Relaxed point defects in KBiAg2S3 (P-1)

Each is one defect in a periodic cell, named by the atoms that it adds and removes. Nearby atoms may have rearranged, and its site needn't be the most stable one. Unless it was free, the lattice is the bulk crystal's, which may come from another functional.

One Bi vacancy (Ag24Bi11K12S36, net moment 1 μB), relaxed in r2SCAN+rVV10:
83
Lattice="-6.7708 9.6051 0.1652 -13.0562 9.5229 -10.4014 -20.5113 9.5349 11.1749" pbc="T T T"
S -15.272 12.297 -9.438
Ag -12.917 10.77 -6.779
S -17.58 15.803 -6.623
Bi -19.754 17.115 -6.528
K -15.442 13.486 -6.393
S -15.406 10.225 -6.204
S -12.513 12.806 -5.418
Ag -9.491 7.926 -5.318
S -19.111 12.709 -5.219
Ag -22.743 17.519 -5.062
Ag -17.205 11.165 -4.478
S -20.855 15.924 -4.492
S -11.192 8.993 -3.827
K -18.048 15.041 -3.466
S -24.559 18.439 -3.466
Bi -13.582 11.618 -3.377
K -24.673 15.023 -3.413
S -15.762 12.943 -3.229
Ag -20.432 17.925 -3.097
Ag -27.047 17.882 -2.995
Bi -27.028 21.118 -3.035
S -29.265 22.33 -2.913
S -7.777 8.831 -1.683
Bi -10.329 9.179 -1.443
S -12.489 12.907 -1.431
Ag -3.225 2.831 -1.305
K -7.971 5.593 -1.226
S -19.215 12.792 -1.217
S -14.669 9.008 -1.138
K -21.352 15.193 -1.061
Ag -16.744 12.353 -1
Bi -24.064 18.537 -0.967
Bi -30.597 18.65 -0.971
S -32.667 22.324 -0.908
S -28.034 18.477 -0.832
S -11.035 6.813 -0.749
K -34.67 24.849 -0.715
Ag -30.176 21.911 -0.641
S -24.418 16.1 -0.428
Ag -14.052 11.299 -0.2
Ag -27.465 20.72 0.191
Ag -6.212 7.969 0.57
Ag -12.869 8.018 0.68
S -15.798 12.484 1.331
K -5.536 3.982 1.608
Ag -10.221 6.806 1.597
S -12.256 10.28 1.734
S -29.241 21.945 1.661
S -7.719 6.368 1.862
Bi -9.686 10.023 1.905
Ag -23.489 16.123 1.871
Bi -16.332 10.066 2.033
K -18.974 13.441 2.046
S -21.003 15.88 2.119
S -25.708 19.797 2.164
S -32.357 19.641 2.291
K -32.479 22.942 2.286
Bi -29.736 19.526 2.418
Ag -37.013 25.973 2.407
Ag -25.682 17.597 3.186
S -27.895 16.334 3.409
S -11.066 6.342 3.873
Bi -13.283 7.595 3.94
Ag -13.233 10.834 3.915
S -24.603 15.633 4.026
K -22.28 13.617 4.426
K -15.717 13.643 4.366
Ag -26.762 20.197 4.376
S -15.725 10.236 4.502
S -29.233 19.829 4.873
Ag -23.311 17.473 5.029
S -19.436 12.74 5.438
S -27.944 16.112 5.477
Ag -17.629 11.079 6.112
S -21.32 16.095 6.077
Ag -31.061 20.869 6.387
Ag -27.448 18.037 7.067
K -25.133 15.133 7.216
S -24.903 18.337 7.15
Bi -20.656 11.636 7.456
S -22.852 12.936 7.617
S -24.744 16.326 10.468
Ag -20.971 10.925 10.646
